Relaxed structures from a DFT study of these cases:
- a Se vacancy with added O near the interface of amorphous HfO2 on monolayer WSe2
- a Se vacancy near the interface of amorphous HfO2 on monolayer WSe2

They can include metastable forms and reference structures, such as a clean host or a free molecule. Learned potentials proposed many of the starting structures, and made any amorphous part.

A periodic cell (H8Hf50O105Se31W16, charge -1, net moment 1 μB), relaxed in r2SCAN+rVV10:
210
Lattice="13.1978 0 0 0 11.4296 0 0 0 20.1295" pbc="T T T"
Se 5.188 0.694 1.35
Se 6.882 3.492 1.506
Se 5.213 6.364 1.548
Se 8.572 6.352 1.512
Se 1.909 0.623 1.609
Se 8.593 0.601 1.553
Se 11.875 0.634 1.613
Se 0.298 3.491 1.602
Se 3.561 3.482 1.582
Se 10.25 3.476 1.561
Se 11.883 6.341 1.596
Se 1.945 6.368 1.622
Se 0.31 9.208 1.621
Se 10.264 9.212 1.597
Se 3.557 9.269 1.59
Se 6.981 9.266 1.568
W 6.735 11.266 3.119
W 5.228 2.464 3.154
W 8.551 2.538 3.171
W 3.599 5.387 3.239
W 6.903 5.402 3.169
W 10.199 5.388 3.221
W 8.62 8.211 3.219
W 5.252 8.307 3.172
W 3.679 11.203 3.191
W 1.945 2.528 3.268
W 11.852 2.528 3.276
W 0.303 5.391 3.277
W 11.87 8.235 3.279
W 1.972 8.283 3.282
W 0.3 11.11 3.306
W 10.241 11.098 3.267
O 5.212 0.706 4.233
Se 8.45 0.639 4.841
Se 6.888 3.453 4.799
Se 5.273 6.393 4.817
Se 6.909 9.32 4.793
Se 2.032 0.625 4.93
Se 3.642 3.44 4.892
Se 0.3 3.49 4.943
Se 10.155 3.483 4.887
Se 8.53 6.319 4.877
Se 11.833 6.321 4.936
Se 1.967 6.352 4.92
Se 10.206 9.196 4.931
Se 3.681 9.301 4.889
Se 11.843 0.642 4.968
Se 0.319 9.195 4.96
H 5.869 6.709 7.037
H 2.92 5.79 7.088
O 5.498 3.451 7.292
H 8.526 7.08 7.305
H 0.429 0.365 7.515
O 3.582 6.117 7.716
O 0.183 10.874 7.713
O 1.006 2.084 7.764
O 11.015 2.541 7.815
O 6.178 6.354 7.886
O 8.458 7.741 8.011
Hf 6.022 1.768 8.15
O 2.878 9.394 8.198
O 4.091 0.975 8.27
O 8.021 1.389 8.492
O 13.151 5.04 8.514
O 1.092 7.682 8.547
Hf 12.747 3.157 8.607
Hf 5.044 4.748 8.722
O 11.991 8.655 8.921
O 6.088 11.162 8.969
Hf 2.456 1.9 9.077
O 3.234 3.804 9.134
O 10.741 6.397 9.058
Hf 3.034 7.537 9.129
Hf 0.709 9.668 9.106
Hf 9.986 2.045 9.349
Hf 10.07 8.262 9.323
Hf 4.128 10.495 9.289
O 5.061 8.542 9.363
Hf 6.887 7.502 9.484
O 8.822 3.766 9.627
Hf 12.798 6.697 9.571
O 5.859 2.933 9.743
O 9.925 11.245 9.708
O 2.156 11.406 9.795
O 8.176 9.213 9.877
Hf 7.864 11.242 9.903
O 11.862 1.347 10.192
O 0.911 2.94 10.222
O 6.533 5.521 10.174
O 4.106 6.042 10.231
O 11.344 3.64 10.334
Hf 9.978 5.194 10.63
O 1.673 6.25 10.607
O 2.302 9.041 10.627
O 8.856 7.037 10.749
O 13.114 10.577 10.921
Hf 7.369 3.323 11.047
Hf 2.424 4.378 10.988
O 8.421 1.455 11.12
O 3.236 2.11 11.117
O 13.167 8.027 11.208
O 10.549 8.998 11.232
Hf 11.231 11.136 11.3
O 11.637 6.062 11.423
O 4.311 10.773 11.362
O 6.445 7.854 11.599
O 7.093 10.509 11.7
Hf 12.701 2.664 11.783
Hf 1.761 10.986 11.838
Hf 5.281 6.076 11.902
Hf 1.765 7.744 12.148
Hf 8.498 8.764 12.085
O 8.922 4.333 12.154
O 6.325 1.924 12.332
Hf 4.418 1.303 12.448
O 0.938 4.235 12.378
O 3.825 4.665 12.385
O 6.411 4.47 12.508
O 3.869 7.808 12.463
O 0.792 1.234 12.642
O 11.269 1.292 12.635
Hf 5.324 9.382 12.603
Hf 11.745 7.661 12.672
O 9.396 10.659 12.893
Hf 7.673 0.522 13.158
O 1.419 9.489 13.166
O 11.826 3.722 13.319
O 2.985 0.166 13.374
O 9.787 8.062 13.531
O 0.473 7.104 13.614
O 5.63 11.297 13.631
O 7.206 8.953 13.728
O 11.974 9.505 13.723
O 8.605 2.248 13.825
O 3.698 2.481 14.003
Hf 7.873 4.219 13.96
Hf 0.077 5.047 14.121
O 8.01 6.223 14.124
O 5.264 6.302 14.071
Hf 10.588 2.402 14.217
O 11.472 6.198 14.168
Hf 4.266 4.368 14.438
Hf 1.876 1.515 14.471
O 2.674 5.625 14.549
O 4.854 9.003 14.62
O 0.688 3.105 14.82
Hf 10.283 9.984 14.789
O 7.699 0.003 15.149
O 10.489 0.584 15.13
O 6.229 3.861 15.063
Hf 6.665 7.548 15.1
Hf 0.376 9.334 15.116
O 9.635 4.264 15.154
Hf 9.783 6.484 15.181
Hf 3.534 7.311 15.238
O 1.188 11.246 15.443
Hf 5.627 10.75 15.581
O 2.203 8.688 15.775
O 10.184 8.316 15.997
O 11.497 2.605 16.095
O 13.176 5.147 16.13
O 11.954 10.173 16.169
O 5.21 7.126 16.414
O 2.275 2.084 16.48
O 4.204 4.009 16.536
O 7.956 6.855 16.471
O 6.671 9.378 16.63
O 6.043 1.15 16.684
O 13.122 7.864 16.654
O 3.995 11.092 16.799
O 8.104 2.877 16.879
Hf 0.232 3.205 16.894
Hf 8.241 0.792 17.021
O 2.962 6.557 17.034
O 9.567 10.653 17.014
Hf 11.403 0.572 17.063
Hf 6.166 3.384 17.065
O 10.207 5.839 17.119
Hf 10.097 3.733 17.259
Hf 1.919 0.129 17.403
O 0.065 1.172 17.593
Hf 12.41 6.155 17.834
Hf 1.719 7.983 17.812
O 9.95 1.667 17.938
Hf 10.641 8.982 17.867
O 6.443 5.126 18.04
Hf 3.18 3.118 18.093
O 11.904 4.119 18.14
Hf 4.715 6.439 18.215
O 1.382 9.922 18.284
O 1.385 3.752 18.384
Hf 8.128 6.411 18.352
Hf 5.028 0.514 18.453
O 7.269 0.041 18.601
O 8.816 8.395 18.649
Hf 6.985 9.413 18.621
O 5.187 2.595 18.659
O 3.072 1.128 18.789
O 11.542 10.645 18.761
O 8.994 4.564 18.922
O 0.817 6.596 18.858
O 6.424 7.466 18.918
O 11.374 7.511 18.853
O 3.608 8.032 18.934
O 3.579 4.971 19.138
O 5.167 10.067 19.133
H 12.434 10.535 19.124
H 4.094 8.876 19.159
H 2.663 5.297 19.255
H 8.501 3.979 19.514

A periodic cell (H8Hf50O105Se31W16, charge -2), relaxed in r2SCAN+rVV10:
210
Lattice="13.1978 0 0 0 11.4296 0 0 0 20.1295" pbc="T T T"
Se 5.409 0.639 1.57
Se 10.393 3.439 1.615
Se 5.379 6.315 1.625
Se 8.724 6.344 1.596
Se 12.05 6.308 1.637
Se 7.102 9.24 1.619
Se 10.404 9.189 1.639
Se 2.141 0.573 1.703
Se 8.713 0.582 1.652
Se 12.051 0.598 1.659
Se 0.513 3.437 1.651
Se 6.979 3.39 1.746
Se 2.132 6.311 1.677
Se 0.485 9.175 1.664
Se 3.732 9.226 1.661
Se 3.869 3.358 1.8
W 8.75 2.503 3.297
W 12.034 2.509 3.313
W 0.473 5.346 3.313
W 3.776 5.373 3.339
W 7.073 5.418 3.272
W 10.377 5.36 3.267
W 2.128 8.235 3.337
W 8.741 8.25 3.284
W 12.03 8.212 3.312
W 5.422 8.265 3.256
W 3.898 11.099 3.294
W 6.953 11.121 3.272
W 10.393 11.076 3.312
W 2.12 2.473 3.363
W 0.479 11.062 3.353
W 5.463 2.243 3.529
Se 8.671 0.593 4.943
Se 7.143 3.509 4.948
Se 8.732 6.334 4.928
Se 5.431 6.364 4.911
Se 7.035 9.244 4.946
Se 2.214 0.561 5.005
Se 12.018 0.616 4.999
Se 3.767 3.428 5.016
Se 0.463 3.461 4.998
Se 10.373 3.477 4.954
Se 2.1 6.316 4.974
Se 12.008 6.301 4.969
Se 0.472 9.158 5.008
Se 3.845 9.23 4.986
Se 10.374 9.177 4.98
O 5.741 1.216 5.622
H 2.849 5.783 7.136
H 5.85 6.593 7.074
O 5.455 3.487 7.281
H 8.467 7.052 7.312
Hf 5.895 1.573 7.526
H 0.354 0.378 7.554
O 3.53 6.137 7.725
O 0.108 10.879 7.724
O 0.896 2.084 7.787
O 10.934 2.576 7.793
O 6.146 6.276 7.943
O 8.37 7.744 7.983
O 3.966 0.974 8.195
O 2.776 9.4 8.202
O 7.944 1.336 8.318
O 13.073 5.051 8.508
Hf 12.64 3.171 8.641
O 1.018 7.683 8.56
O 5.99 11.094 8.749
Hf 5.004 4.65 8.777
O 11.913 8.659 8.905
O 10.647 6.418 9.01
Hf 2.392 1.923 9.054
O 3.107 3.838 9.116
Hf 2.981 7.525 9.126
Hf 0.63 9.661 9.113
Hf 9.787 2.014 9.229
Hf 4.059 10.519 9.228
Hf 9.975 8.289 9.293
O 4.965 8.526 9.342
Hf 6.805 7.495 9.479
O 8.736 3.757 9.575
Hf 12.701 6.707 9.561
O 9.786 11.216 9.649
O 5.744 2.974 9.746
O 2.083 0.01 9.812
O 8.063 9.225 9.83
Hf 7.702 11.257 9.776
O 11.662 1.387 10.196
O 0.812 2.925 10.245
O 6.494 5.531 10.248
O 4.044 6.042 10.24
O 11.312 3.721 10.354
Hf 9.881 5.195 10.574
O 1.607 6.273 10.619
O 2.204 9.09 10.646
O 8.774 7.072 10.713
O 12.983 10.626 10.91
O 8.3 1.457 11.008
Hf 7.206 3.326 10.97
Hf 2.34 4.38 10.993
O 3.148 2.172 11.112
O 13.088 8.058 11.198
O 10.456 9.024 11.202
O 4.331 10.806 11.294
Hf 11.079 11.169 11.271
O 11.515 6.123 11.389
O 6.36 7.875 11.588
O 7.035 10.524 11.658
Hf 12.586 2.694 11.783
Hf 1.614 11.026 11.816
Hf 5.206 6.089 11.898
Hf 8.417 8.791 12.042
O 8.814 4.39 12.097
Hf 1.693 7.768 12.131
O 6.262 1.923 12.321
Hf 4.362 1.295 12.367
O 0.835 4.268 12.376
O 3.713 4.713 12.403
O 3.789 7.837 12.457
O 6.26 4.44 12.553
Hf 5.249 9.395 12.586
O 0.709 1.273 12.668
O 11.206 1.283 12.687
Hf 11.661 7.686 12.652
O 9.35 10.695 12.862
Hf 7.608 0.531 13.097
O 1.315 9.525 13.172
O 2.917 0.178 13.3
O 11.76 3.73 13.356
O 9.702 8.081 13.499
O 0.421 7.105 13.609
O 5.572 11.304 13.616
O 7.123 8.967 13.702
O 11.886 9.524 13.701
O 8.548 2.257 13.761
Hf 7.831 4.234 13.89
O 3.682 2.471 13.973
Hf 0.009 5.065 14.13
O 7.954 6.237 14.097
O 11.413 6.215 14.147
O 5.21 6.331 14.075
Hf 10.51 2.408 14.238
Hf 1.863 1.545 14.442
Hf 4.295 4.351 14.403
O 2.684 5.58 14.626
O 4.778 9.005 14.633
O 0.685 3.147 14.835
Hf 10.203 10.032 14.779
O 6.244 3.875 15.081
O 9.581 4.261 15.134
Hf 6.62 7.555 15.084
Hf 0.325 9.405 15.063
O 7.695 11.368 15.094
Hf 9.726 6.495 15.155
O 10.248 0.651 15.265
Hf 3.49 7.274 15.279
O 1.216 11.247 15.432
Hf 5.623 10.737 15.552
O 2.036 8.572 15.788
O 10.156 8.342 15.938
O 11.492 2.607 16.094
O 11.921 10.295 16.054
O 13.125 5.2 16.158
O 7.932 6.856 16.443
O 5.189 7.113 16.431
O 2.279 2.084 16.465
O 4.226 3.984 16.528
O 6.065 1.129 16.643
O 6.677 9.358 16.596
O 4.005 11.073 16.805
Hf 8.295 0.768 16.935
O 8.127 2.85 16.872
Hf 0.237 3.227 16.889
O 12.868 8.01 16.856
Hf 11.397 0.584 17.119
Hf 6.197 3.398 17.071
O 10.177 5.832 17.096
O 2.948 6.575 17.111
O 9.604 10.599 17.118
Hf 10.082 3.723 17.257
Hf 1.948 0.153 17.395
O 0.079 1.195 17.59
Hf 10.821 8.908 17.785
Hf 12.367 6.12 17.928
Hf 1.678 8.003 17.854
O 9.959 1.675 17.982
O 6.455 5.139 18.045
Hf 3.212 3.124 18.078
O 11.89 4.093 18.168
O 1.421 3.797 18.346
Hf 8.178 6.434 18.323
Hf 4.739 6.47 18.251
O 1.393 9.955 18.301
Hf 5.081 0.504 18.428
O 7.315 0.051 18.541
O 5.227 2.578 18.649
O 8.872 8.376 18.588
Hf 7.081 9.427 18.559
O 11.693 10.571 18.715
O 3.11 1.136 18.777
O 9.007 4.567 18.936
O 0.792 6.62 18.905
O 11.255 7.406 18.939
O 6.463 7.493 18.916
O 3.601 8.078 18.947
H 12.618 10.474 19.003
O 3.656 4.939 19.183
H 4.098 8.908 19.183
O 5.259 10.087 19.156
H 2.746 5.263 19.336
H 8.514 3.989 19.534

A periodic cell (H8Hf50O105Se31W16), relaxed in HSE06+D3(BJ):
210
Lattice="13.1978 0 0 0 11.4296 0 0 0 20.1295" pbc="T T T"
Se 5.261 0.688 1.396
Se 8.603 0.647 1.538
Se 6.909 3.516 1.52
Se 1.962 0.64 1.606
Se 11.899 0.658 1.611
Se 0.335 3.514 1.591
Se 3.614 3.491 1.591
Se 10.276 3.511 1.558
Se 1.975 6.385 1.615
Se 5.235 6.381 1.559
Se 8.59 6.403 1.551
Se 11.904 6.375 1.589
Se 0.333 9.232 1.611
Se 10.262 9.247 1.591
Se 3.581 9.286 1.594
Se 6.959 9.276 1.554
W 6.849 11.22 3.138
W 1.981 2.547 3.249
W 5.285 2.474 3.158
W 8.583 2.567 3.166
W 3.627 5.403 3.23
W 6.919 5.426 3.169
W 10.234 5.42 3.207
W 5.272 8.325 3.175
W 8.586 8.31 3.211
W 10.224 11.144 3.242
W 3.722 11.207 3.189
W 11.884 2.564 3.252
W 0.329 5.416 3.252
W 1.988 8.3 3.264
W 11.885 8.273 3.253
W 0.338 11.126 3.279
O 5.302 0.684 4.188
Se 8.498 0.684 4.84
Se 6.924 3.485 4.795
Se 5.288 6.406 4.806
Se 8.558 6.375 4.831
Se 6.898 9.322 4.823
Se 2.061 0.646 4.897
Se 11.869 0.664 4.916
Se 0.335 3.514 4.906
Se 3.675 3.451 4.864
Se 10.196 3.519 4.862
Se 1.987 6.368 4.89
Se 11.862 6.36 4.899
Se 0.334 9.22 4.925
Se 10.218 9.238 4.895
Se 3.685 9.31 4.871
H 5.829 6.7 7.046
H 2.862 5.734 7.15
O 5.486 3.436 7.283
H 8.518 7.05 7.322
H 0.41 0.348 7.527
O 3.562 6.105 7.695
O 0.179 10.851 7.69
O 0.98 2.082 7.762
O 10.997 2.53 7.811
O 6.155 6.342 7.88
O 8.44 7.727 8.002
Hf 5.99 1.763 8.164
O 2.858 9.384 8.194
O 4.064 0.968 8.272
O 7.991 1.372 8.475
O 13.122 5.037 8.489
O 1.075 7.673 8.547
Hf 12.722 3.159 8.604
Hf 5.02 4.739 8.72
O 11.97 8.632 8.915
O 10.716 6.384 9.046
O 6.063 11.158 8.958
Hf 2.428 1.894 9.079
O 3.208 3.799 9.131
Hf 3.019 7.53 9.12
Hf 0.686 9.65 9.099
Hf 9.959 2.037 9.341
Hf 10.047 8.243 9.325
O 5.038 8.533 9.342
Hf 4.106 10.487 9.284
Hf 6.863 7.497 9.482
O 8.799 3.751 9.625
Hf 12.777 6.685 9.565
O 5.837 2.939 9.739
O 9.898 11.242 9.704
O 2.14 11.398 9.804
O 8.157 9.202 9.862
Hf 7.842 11.231 9.89
O 11.816 1.341 10.209
O 0.881 2.929 10.216
O 6.507 5.519 10.172
O 4.092 6.04 10.216
O 11.324 3.634 10.322
Hf 9.958 5.184 10.614
O 1.659 6.232 10.606
O 2.282 9.029 10.62
O 8.841 7.036 10.738
O 13.084 10.57 10.908
Hf 7.347 3.315 11.049
Hf 2.401 4.354 10.996
O 8.396 1.446 11.102
O 3.217 2.122 11.11
O 13.152 8.013 11.201
O 10.528 8.994 11.229
O 4.314 10.763 11.349
Hf 11.2 11.128 11.3
O 11.607 6.064 11.404
O 6.424 7.851 11.581
O 7.097 10.498 11.695
Hf 12.675 2.639 11.783
Hf 1.718 10.966 11.837
Hf 5.259 6.072 11.895
O 8.885 4.339 12.134
Hf 1.749 7.725 12.134
Hf 8.49 8.762 12.081
O 6.307 1.907 12.317
Hf 4.399 1.287 12.428
O 0.913 4.204 12.38
O 3.803 4.676 12.381
O 6.38 4.456 12.515
O 3.856 7.801 12.46
O 0.769 1.217 12.643
Hf 5.314 9.372 12.596
O 11.263 1.264 12.657
Hf 11.736 7.645 12.667
O 9.388 10.651 12.897
Hf 7.659 0.518 13.144
O 1.4 9.465 13.167
O 2.96 0.165 13.346
O 11.794 3.699 13.309
O 9.778 8.065 13.536
O 0.466 7.039 13.574
O 5.613 11.288 13.614
O 7.189 8.941 13.708
O 11.978 9.475 13.731
O 8.594 2.247 13.8
Hf 7.869 4.22 13.948
O 3.689 2.471 13.985
Hf 0.033 5.016 14.108
O 8.009 6.217 14.128
O 5.269 6.303 14.062
Hf 10.567 2.383 14.226
O 11.45 6.186 14.155
Hf 4.288 4.353 14.422
Hf 1.869 1.519 14.456
O 2.722 5.605 14.581
O 4.854 8.996 14.616
O 0.66 3.087 14.825
Hf 10.298 9.971 14.782
O 7.671 0.004 15.137
O 6.245 3.857 15.07
Hf 6.657 7.546 15.082
Hf 0.385 9.346 15.119
O 10.431 0.58 15.162
O 9.62 4.251 15.155
Hf 9.772 6.48 15.182
Hf 3.543 7.299 15.242
O 1.207 11.243 15.443
Hf 5.62 10.755 15.562
O 2.194 8.665 15.773
O 10.206 8.309 15.995
O 11.48 2.593 16.106
O 13.152 5.14 16.12
O 11.954 10.193 16.148
O 5.218 7.118 16.412
O 2.271 2.078 16.472
O 4.221 3.981 16.527
O 7.958 6.894 16.458
O 6.657 9.387 16.614
O 6.051 1.146 16.684
O 13.122 7.877 16.668
O 4.006 11.097 16.802
O 8.108 2.865 16.898
Hf 0.221 3.205 16.895
Hf 8.243 0.783 17.003
O 9.561 10.636 17.041
Hf 11.393 0.565 17.074
Hf 6.173 3.382 17.066
O 10.165 5.825 17.124
O 2.979 6.574 17.054
Hf 10.089 3.72 17.272
Hf 1.919 0.141 17.4
O 0.061 1.172 17.586
Hf 12.415 6.162 17.827
Hf 1.723 7.992 17.813
Hf 10.635 8.974 17.864
O 9.946 1.655 17.951
O 6.453 5.133 18.029
Hf 3.187 3.114 18.075
O 11.899 4.127 18.137
Hf 4.726 6.449 18.215
Hf 8.139 6.41 18.322
O 1.383 9.931 18.279
Hf 5.04 0.508 18.436
O 1.396 3.751 18.368
O 7.277 0.031 18.59
Hf 6.989 9.409 18.579
O 5.194 2.584 18.657
O 8.814 8.393 18.663
O 3.085 1.13 18.784
O 11.352 7.491 18.847
O 11.585 10.615 18.755
O 8.984 4.568 18.946
O 0.809 6.611 18.858
O 6.437 7.465 18.926
O 3.617 8.037 18.956
H 12.505 10.479 19.019
O 3.599 4.962 19.138
H 2.684 5.283 19.233
H 4.106 8.875 19.165
O 5.192 10.075 19.154
H 8.457 3.985 19.5

A periodic cell (H8Hf50O105Se31W16, charge -2), relaxed in HSE06+D3(BJ):
210
Lattice="13.1978 0 0 0 11.4296 0 0 0 20.1295" pbc="T T T"
Se 5.242 0.725 1.252
Se 6.911 3.53 1.543
Se 8.602 6.409 1.537
Se 8.595 0.628 1.588
Se 11.921 0.67 1.627
Se 0.352 3.524 1.612
Se 3.645 3.502 1.639
Se 10.284 3.511 1.572
Se 1.992 6.4 1.639
Se 5.247 6.414 1.566
Se 11.923 6.376 1.613
Se 0.355 9.245 1.633
Se 3.593 9.331 1.637
Se 6.996 9.336 1.592
Se 10.303 9.251 1.603
Se 1.993 0.647 1.657
W 6.67 11.354 3.144
W 5.304 2.339 3.17
W 8.597 2.576 3.178
W 10.234 5.424 3.217
W 6.928 5.479 3.178
W 5.292 8.344 3.186
W 8.658 8.289 3.216
W 3.865 11.3 3.208
W 1.985 2.568 3.275
W 11.896 2.576 3.271
W 0.35 5.419 3.276
W 3.659 5.457 3.252
W 1.982 8.311 3.289
W 11.909 8.279 3.275
W 0.334 11.125 3.308
W 10.281 11.122 3.262
O 5.306 0.733 4.521
Se 8.475 0.668 4.823
Se 6.917 3.484 4.784
Se 5.317 6.452 4.829
Se 6.934 9.381 4.789
Se 2.103 0.653 4.898
Se 11.881 0.683 4.946
Se 0.344 3.524 4.933
Se 3.711 3.458 4.855
Se 10.196 3.524 4.872
Se 2.005 6.381 4.915
Se 8.573 6.38 4.856
Se 11.87 6.357 4.91
Se 10.249 9.234 4.919
Se 3.715 9.355 4.873
Se 0.348 9.225 4.955
H 3 5.867 6.985
H 5.91 6.647 7.03
O 5.471 3.454 7.287
H 8.507 7.112 7.283
H 0.419 0.341 7.502
O 3.575 6.109 7.722
O 0.177 10.859 7.721
O 0.992 2.075 7.775
O 10.99 2.545 7.812
O 6.188 6.321 7.898
O 8.439 7.743 8.01
Hf 6.002 1.746 8.073
O 2.85 9.386 8.218
O 4.076 0.969 8.284
O 8 1.37 8.469
O 13.118 5.023 8.53
Hf 12.725 3.14 8.598
O 1.075 7.666 8.561
Hf 5.028 4.727 8.725
O 11.97 8.632 8.925
O 6.071 11.157 8.944
Hf 2.442 1.892 9.082
O 10.715 6.384 9.055
Hf 3.025 7.524 9.116
Hf 0.697 9.647 9.102
O 3.217 3.797 9.157
Hf 9.949 2.04 9.327
Hf 10.046 8.244 9.323
O 5.05 8.541 9.341
Hf 4.119 10.489 9.285
Hf 6.866 7.493 9.483
O 8.795 3.752 9.626
Hf 12.776 6.683 9.573
O 5.864 2.906 9.7
O 9.891 11.246 9.698
O 2.152 11.4 9.819
O 8.157 9.206 9.878
Hf 7.832 11.239 9.89
O 11.834 1.337 10.169
O 0.886 2.922 10.219
O 6.513 5.501 10.194
O 4.111 6.068 10.218
O 11.314 3.624 10.332
Hf 9.953 5.178 10.617
O 1.668 6.226 10.618
O 2.277 9.029 10.639
O 8.84 7.036 10.739
O 13.081 10.563 10.909
Hf 7.326 3.313 11.037
Hf 2.395 4.347 11.002
O 8.384 1.447 11.1
O 3.223 2.121 11.122
O 13.152 8.004 11.211
O 10.528 9 11.231
Hf 11.201 11.136 11.274
O 11.601 6.056 11.412
O 4.333 10.757 11.353
O 6.425 7.85 11.59
O 7.093 10.5 11.705
Hf 12.672 2.637 11.768
Hf 1.711 10.95 11.844
Hf 5.264 6.074 11.903
O 8.874 4.339 12.134
Hf 1.756 7.717 12.144
Hf 8.492 8.766 12.086
O 6.302 1.904 12.329
Hf 4.399 1.273 12.433
O 0.908 4.189 12.382
O 3.801 4.681 12.378
O 6.368 4.446 12.524
O 3.859 7.804 12.483
O 0.756 1.204 12.639
O 11.241 1.281 12.605
Hf 5.324 9.37 12.619
Hf 11.738 7.638 12.677
O 9.38 10.645 12.91
Hf 7.654 0.514 13.159
O 1.393 9.451 13.175
O 2.953 0.155 13.345
O 11.784 3.697 13.294
O 9.78 8.057 13.536
O 0.465 7.011 13.564
O 5.609 11.281 13.639
O 7.198 8.934 13.72
O 8.604 2.239 13.805
O 11.987 9.445 13.764
Hf 7.869 4.214 13.949
O 3.682 2.465 13.982
Hf 0.022 5.005 14.106
O 8.005 6.211 14.146
O 5.278 6.301 14.075
Hf 10.575 2.376 14.214
O 11.445 6.178 14.162
Hf 4.295 4.345 14.419
Hf 1.859 1.512 14.456
O 2.729 5.598 14.575
O 4.87 8.99 14.636
O 0.635 3.065 14.811
Hf 10.295 9.955 14.794
O 10.565 0.55 15.087
O 6.245 3.84 15.069
Hf 6.665 7.551 15.118
Hf 0.387 9.327 15.147
O 7.668 0.032 15.15
O 9.613 4.243 15.155
Hf 9.769 6.47 15.198
Hf 3.555 7.288 15.245
O 1.191 11.242 15.437
Hf 5.615 10.751 15.604
O 2.217 8.661 15.76
O 10.188 8.297 16.01
O 11.464 2.594 16.099
O 13.15 5.119 16.11
O 11.958 10.142 16.203
O 5.221 7.113 16.43
O 2.254 2.081 16.46
O 4.214 3.977 16.515
O 7.96 6.864 16.485
O 13.163 7.822 16.625
O 6.665 9.389 16.647
O 6.046 1.136 16.723
O 3.985 11.105 16.795
O 8.095 2.857 16.901
Hf 0.211 3.189 16.892
O 9.559 10.65 16.943
Hf 11.396 0.558 17.046
Hf 8.218 0.776 17.044
O 2.982 6.555 17.047
Hf 6.164 3.382 17.074
O 10.192 5.811 17.118
Hf 10.079 3.715 17.274
Hf 1.926 0.131 17.393
O 0.05 1.161 17.577
Hf 12.413 6.15 17.813
Hf 1.726 7.967 17.812
O 9.937 1.64 17.922
Hf 10.592 8.99 17.884
O 6.439 5.128 18.033
Hf 3.172 3.119 18.075
O 11.895 4.11 18.13
Hf 4.712 6.437 18.236
O 1.39 9.909 18.231
O 1.38 3.756 18.353
Hf 8.113 6.406 18.367
Hf 5.024 0.522 18.494
O 7.276 0.013 18.625
O 5.169 2.607 18.645
O 8.793 8.395 18.663
Hf 6.948 9.405 18.658
O 3.062 1.141 18.77
O 0.801 6.593 18.848
O 11.378 7.52 18.806
O 11.457 10.667 18.772
O 8.979 4.565 18.938
O 6.419 7.449 18.941
O 3.592 8.011 18.965
O 3.589 4.951 19.139
O 5.136 10.051 19.104
H 4.063 8.852 19.197
H 12.3 10.592 19.23
H 2.685 5.274 19.301
H 8.516 4.009 19.575
